Relaxed surfaces of Pt5In3 (R3m)

Miller indices refer to the conventional cell with roughly a = 11.2 Å, c = 20.5 Å. A slab's termination, or an adsorbate's site, needn't be the most stable one. Unless it was free, the lattice is the bulk crystal's, which may come from another functional.

A (01-15) slab (45 In and 75 Pt atoms), relaxed in r2SCAN with the first 50 atoms held:
120
Lattice="11.1933 0 0 5.5966 17.5749 0 0 0 27.969" pbc="T T F"
In 2.789 2.791 11.802
In 8.404 2.791 11.802
Pt 11.193 2.787 11.866
Pt 5.597 2.86 11.936
Pt 5.597 13.488 12.235
Pt 11.193 13.482 12.154
In 8.403 13.548 12.272
In 13.983 13.548 12.272
In 2.77 6.693 12.653
In 8.423 6.693 12.653
Pt 1.369 0.606 12.8
Pt 9.824 0.606 12.8
Pt 4.171 0.623 12.899
Pt 7.022 0.623 12.899
Pt 9.789 11.266 13.074
Pt 12.598 11.266 13.074
Pt 4.228 11.309 13.168
Pt 6.965 11.309 13.168
In 5.597 5.207 13.328
In 11.193 5.003 13.402
In 5.597 15.925 13.704
In 11.193 15.925 13.732
Pt 8.387 16 13.84
Pt 13.999 16 13.84
Pt 8.38 9.022 14.035
Pt 14.007 9.022 14.035
In 11.193 9.043 14.078
In 5.597 9.08 14.186
In 5.597 2.193 14.58
Pt 11.193 2.234 14.591
Pt 6.991 13.744 14.801
Pt 9.813 13.73 14.812
Pt 12.573 13.73 14.812
Pt 15.395 13.744 14.801
Pt 4.189 6.812 15.01
Pt 7.004 6.812 15.01
Pt 9.784 6.786 14.992
Pt 12.602 6.786 14.992
In 2.61 0.847 15.182
In 8.583 0.847 15.182
In 8.404 11.455 15.618
In 13.982 11.455 15.618
Pt 11.193 11.45 15.682
Pt 5.597 11.524 15.752
Pt 5.597 4.571 15.97
In 2.806 4.637 16.088
In 8.387 4.637 16.088
Pt 11.193 4.577 16.05
In 8.423 15.357 16.468
In 13.964 15.357 16.468
Pt 7.026 13.706 7.423
Pt 9.727 13.747 7.397
Pt 12.66 13.747 7.397
Pt 15.361 13.706 7.423
In 8.401 11.397 7.885
In 13.986 11.397 7.885
Pt 5.597 11.563 8.162
Pt 11.193 11.647 8.188
In 8.356 15.669 8.755
In 14.03 15.669 8.755
Pt 4.245 9.41 9.087
Pt 6.948 9.41 9.087
Pt 9.806 9.443 9.149
Pt 12.58 9.443 9.149
In 11.193 14.107 9.533
In 5.597 13.883 9.632
In 5.597 7.09 9.787
In 11.193 7.144 9.888
Pt 2.803 7.282 10.062
Pt 8.39 7.282 10.062
In 11.193 0.454 10.273
Pt 2.808 0.301 10.392
Pt 8.385 0.301 10.392
In 5.597 0.461 10.385
Pt 5.597 11.101 10.804
In 11.193 11.063 10.794
Pt 4.192 5.072 11.034
Pt 7.001 5.072 11.034
Pt 9.804 5.057 11.047
Pt 12.582 5.057 11.047
Pt 6.997 15.664 11.178
Pt 9.792 15.692 11.2
Pt 12.594 15.692 11.2
Pt 15.389 15.664 11.178
In 8.224 9.722 11.384
In 14.163 9.722 11.384
Pt 9.822 9.293 16.583
Pt 12.565 9.293 16.583
Pt 4.183 9.302 16.69
Pt 7.01 9.302 16.69
Pt 4.176 2.343 16.839
Pt 7.017 2.343 16.839
Pt 1.371 2.401 16.934
Pt 9.822 2.401 16.934
In 5.597 13.893 17.12
In 11.193 13.698 17.178
In 11.193 6.928 17.525
In 5.597 6.977 17.52
Pt 2.774 7.126 17.492
Pt 8.419 7.126 17.492
Pt 2.782 0.155 17.792
Pt 8.411 0.155 17.792
In 5.597 0.271 17.97
In 11.193 0.304 18.104
In 5.597 10.836 18.379
Pt 11.193 10.768 18.372
Pt 9.829 15.562 18.732
Pt 12.558 15.562 18.732
Pt 6.971 15.553 18.752
Pt 15.416 15.553 18.752
In 8.591 9.399 19.054
In 13.796 9.399 19.054
Pt 5.597 13.333 19.72
Pt 11.193 13.427 19.769
In 8.394 13.614 20.008
In 13.993 13.614 20.008
Pt 4.077 11.254 20.466
Pt 7.116 11.254 20.466
Pt 9.803 11.316 20.518
Pt 12.584 11.316 20.518

A (10-11) slab (30 In and 50 Pt atoms), relaxed in r2SCAN with the first 40 atoms held:
80
Lattice="9.4668 0 0 -2.8495 9.0278 0 0 0 30.0908" pbc="T T F"
In 1.599 2.287 11.636
Pt 3.287 4.53 11.576
In 4.917 6.814 11.636
Pt -2.807 8.996 11.566
Pt 6.558 0.421 11.901
Pt 8.19 2.647 11.901
In 5.433 2.957 11.915
Pt 0.4 4.917 11.914
Pt 2.049 7.166 11.914
In -0.66 7.423 12.117
In 4.443 0.247 13.581
In 7.719 4.716 13.581
Pt 3.365 2.726 13.749
Pt 5.031 4.999 13.749
Pt 1.707 0.494 13.775
Pt 6.66 7.251 13.775
In 8.302 0.854 14.06
Pt 0.409 3.179 14.138
In 2.166 5.351 14.058
Pt 3.709 7.681 14.138
Pt 3.365 0.985 15.953
In 4.994 3.278 15.975
Pt 6.691 5.523 15.953
In -1.25 7.856 16.015
Pt 0.409 1.468 16.304
Pt 2.145 3.669 16.284
Pt 3.764 5.878 16.284
Pt 5.341 8.196 16.304
In -0.503 4.071 16.602
In 2.584 8.282 16.602
In 7.719 1.281 17.928
Pt 1.552 5.801 17.969
Pt 5.031 1.51 18.164
Pt 6.691 3.776 18.164
Pt -1.181 6.108 18.211
Pt 0.438 8.315 18.211
In 2.166 1.893 18.435
Pt 3.764 4.18 18.433
In 5.464 6.392 18.435
Pt -2.449 8.734 18.509
In 7.747 1.261 7.114
In 1.524 5.822 7.203
Pt -0.048 3.504 7.304
Pt 3.262 8.019 7.304
In 2.327 1.975 7.607
Pt -1.28 6.053 7.626
In 5.434 6.214 7.607
Pt 0.46 8.426 7.626
Pt 4.993 1.55 7.659
Pt 6.643 3.799 7.659
In -1.77 8.237 9.093
Pt 4.459 3.671 9.252
Pt 0.098 1.684 9.371
Pt 1.743 3.97 9.376
Pt 3.356 6.171 9.376
Pt 5.041 8.428 9.371
Pt 6.659 2.058 9.684
In -1.144 4.325 9.739
In 2.148 8.816 9.739
Pt 0.397 6.648 9.753
Pt 6.661 2.056 20.331
In -1.229 4.358 20.328
Pt 0.407 6.641 20.343
In 2.091 8.888 20.328
Pt 2.024 0.258 20.716
Pt 3.671 2.532 20.703
Pt 5.307 4.765 20.703
In 2.59 5.041 20.702
Pt 6.98 7.02 20.716
In 8.829 0.467 20.953
Pt 0.485 4.81 22.41
Pt 2.176 7.118 22.41
Pt 6.619 0.29 22.459
Pt 8.333 2.629 22.459
In 1.593 2.342 22.562
In 4.864 6.804 22.562
Pt 3.819 0.679 22.756
Pt 7.119 5.181 22.756
In 5.536 2.881 22.865
In -0.613 7.388 22.88
